Relaxed structures: Pm-3m NdHg(110) on Fm-3m Au(111)

4 cells of NdHg(110) on 11 of Au(111), with [001] along [2-31]; the film is strained by +2.5% and −3.9% in the plane and +0.5% along its normal. The learned potential PET-MAD placed the film on the substrate, for up to three pairs of terminations. DFT then relaxed up to 6 Å on each side of the interface, with the rest of the substrate held and the rest of the film rigid, and the same atoms of each slab alone.

The interface (55 Au, 20 Hg and 20 Nd atoms), relaxed in r2SCAN+rVV10:
95
Lattice="-1.4537 7.5535 0 -10.1757 -2.5178 0 0 0 38.4" pbc="T T F"
Au -10.174 -0.842 7.348
Au -7.267 -0.842 7.348
Au -4.36 -0.842 7.348
Au -8.721 1.676 7.348
Au -5.813 1.676 7.348
Au -2.906 1.676 7.348
Au -10.174 4.194 7.348
Au -7.267 4.194 7.348
Au -4.36 4.194 7.348
Au -1.452 4.194 7.348
Au -2.906 6.712 7.348
Au -8.722 -0.004 9.775
Au -5.814 -0.004 9.775
Au -2.907 -0.004 9.775
Au -10.176 2.514 9.775
Au -7.268 2.514 9.775
Au -4.361 2.514 9.775
Au -1.454 2.514 9.775
Au -8.722 5.032 9.775
Au -5.814 5.032 9.775
Au -2.907 5.032 9.775
Au -1.454 7.549 9.775
Au -8.722 -1.679 12.147
Au -10.176 0.839 12.147
Au -7.268 0.839 12.147
Au -4.361 0.839 12.147
Au -1.454 0.839 12.147
Au -8.722 3.357 12.147
Au -5.815 3.357 12.147
Au -2.907 3.357 12.147
Au -7.268 5.875 12.147
Au -4.361 5.875 12.147
Au -1.454 5.875 12.147
Au -2.945 1.746 14.416
Au -2.832 6.65 14.42
Au -5.825 1.649 14.496
Au -8.731 1.698 14.502
Au -1.482 4.149 14.486
Au -7.233 4.188 14.536
Au -10.139 4.293 14.491
Au -10.197 -0.848 14.587
Au -7.252 -0.827 14.586
Au -4.374 -0.846 14.603
Au -4.386 4.215 14.614
Au -2.544 0.201 16.61
Au -10.388 2.652 16.745
Au -8.851 0.168 16.995
Au -4.426 2.142 16.976
Au -7.19 2.336 16.962
Au -8.616 4.74 17.041
Au -1.601 2.782 17.137
Au -5.722 4.857 17.129
Au -2.979 5.256 17.08
Au -9.996 -2.31 17.207
Au -5.931 -0.323 17.183
Nd -3.485 -0.388 19.212
Nd -9.192 2.195 19.345
Nd -3.761 3.567 19.445
Nd -8.094 -1.41 19.475
Hg -6.143 1.263 19.677
Hg -1.806 6.243 19.686
Hg -0.992 1.986 19.811
Hg -6.834 4.498 19.783
Nd -5.55 -0.874 22.232
Hg -3.666 1.798 22.192
Nd -1.218 4.139 22.238
Hg -9.501 4.316 22.222
Hg -8.697 0.025 22.338
Nd -0.982 0.184 22.297
Nd -6.787 2.715 22.305
Hg -4.335 5.053 22.341
Nd -8.332 -1.663 24.989
Nd -3.244 -0.404 24.989
Hg -6.151 0.855 24.989
Nd -9.058 2.114 24.989
Hg -1.063 2.114 24.989
Nd -3.971 3.373 24.989
Hg -6.878 4.632 24.989
Hg -1.79 5.891 24.989
Nd -5.787 -1.035 27.688
Nd -0.699 0.224 27.688
Nd -6.514 2.742 27.688
Nd -1.426 4.001 27.688
Hg -8.694 0.234 28.099
Hg -3.607 1.493 28.099
Hg -9.421 4.011 28.099
Hg -4.334 5.27 28.099
Hg -6.15 0.862 30.39
Hg -1.062 2.121 30.39
Hg -6.877 4.639 30.39
Hg -1.789 5.898 30.39
Nd -8.332 -1.658 30.765
Nd -3.244 -0.4 30.765
Nd -9.059 2.118 30.765
Nd -3.971 3.377 30.765

The strained slab of Pm-3m NdHg(110) alone (20 Hg and 20 Nd atoms), relaxed in r2SCAN+rVV10:
40
Lattice="-1.4537 7.5535 0 -10.1757 -2.5178 0 0 0 25.6" pbc="T T F"
Nd -8.264 -1.589 7.381
Nd -3.903 3.447 7.381
Nd -3.302 -0.398 7.487
Hg -6.154 0.973 7.494
Nd -9.117 2.119 7.486
Hg -1.793 6.009 7.494
Hg -1.062 2.08 7.594
Hg -6.877 4.598 7.595
Hg -3.601 1.618 9.936
Hg -9.415 4.136 9.936
Hg -8.748 0.114 10.014
Hg -4.387 5.15 10.014
Nd -5.747 -0.969 10.132
Nd -0.762 0.188 10.139
Nd -6.577 2.705 10.138
Nd -1.386 4.067 10.131
Nd -8.323 -1.665 12.77
Nd -3.235 -0.406 12.77
Hg -6.142 0.853 12.77
Nd -9.049 2.112 12.77
Hg -1.054 2.112 12.77
Nd -3.962 3.371 12.77
Hg -6.869 4.63 12.77
Hg -1.781 5.889 12.77
Nd -5.778 -1.037 15.469
Nd -0.69 0.222 15.469
Nd -6.505 2.739 15.469
Nd -1.417 3.998 15.469
Hg -8.686 0.232 15.88
Hg -3.598 1.491 15.88
Hg -9.412 4.009 15.88
Hg -4.325 5.268 15.88
Hg -6.141 0.86 18.171
Hg -1.054 2.119 18.171
Hg -6.868 4.636 18.171
Hg -1.78 5.895 18.171
Nd -8.323 -1.661 18.545
Nd -3.235 -0.402 18.545
Nd -9.05 2.116 18.545
Nd -3.962 3.375 18.545
